Relaxed structures from a DFT study of a free-standing 0.83 nm diameter [10-10] nanowire of WC (P-6m2); 26 atoms per repeat

They can include metastable forms, forms that only their symmetry keeps from distorting, and reference structures, such as a clean host or a free molecule. Many lattices were held, and may come from another functional.

A wire (13 C and 13 W atoms), relaxed in PBEsol:
26
Lattice="5.0513 0 0 0 18.7 0 0 -9.35 16.1947" pbc="T F F"
W 4.947 2.613 5.315
C 3.439 3.967 5.346
W 4.878 5.445 5.322
C 3.491 6.843 5.499
C 0.939 1.386 6.384
W 2.605 2.491 6.646
C 0.792 3.957 6.634
W 2.479 5.317 6.632
C 0.843 6.781 6.702
W 2.496 8.053 6.765
C 3.417 1.345 8.097
W 0.05 2.463 8.097
C 3.31 3.936 8.097
W 5.013 5.309 8.097
C 3.333 6.743 8.097
W 0.092 8.05 8.097
W 2.496 8.053 9.429
W 2.605 2.491 9.549
C 0.843 6.781 9.492
C 0.792 3.957 9.56
W 2.479 5.317 9.563
C 0.939 1.386 9.811
C 3.491 6.843 10.696
C 3.439 3.967 10.849
W 4.947 2.613 10.879
W 4.878 5.445 10.873

A wire (13 C and 13 W atoms, spin-polarized), relaxed in r2SCAN:
26
Lattice="5.0513 0 0 0 18.7 0 0 -9.35 16.1947" pbc="T F F"
W 4.937 2.604 5.305
C 3.432 3.969 5.324
W 4.873 5.452 5.307
C 3.473 6.848 5.465
C 0.954 1.377 6.349
W 2.613 2.476 6.639
C 0.787 3.962 6.619
W 2.477 5.313 6.621
C 0.847 6.79 6.697
W 2.504 8.055 6.74
C 3.431 1.334 8.097
W 0.054 2.448 8.097
C 3.309 3.936 8.097
W 5.014 5.314 8.097
C 3.333 6.759 8.097
W 0.1 8.071 8.097
C 0.847 6.79 9.497
W 2.504 8.055 9.454
W 2.613 2.476 9.555
C 0.787 3.962 9.575
W 2.477 5.313 9.574
C 0.954 1.377 9.846
C 3.473 6.848 10.729
W 4.937 2.604 10.889
C 3.432 3.969 10.87
W 4.873 5.452 10.888
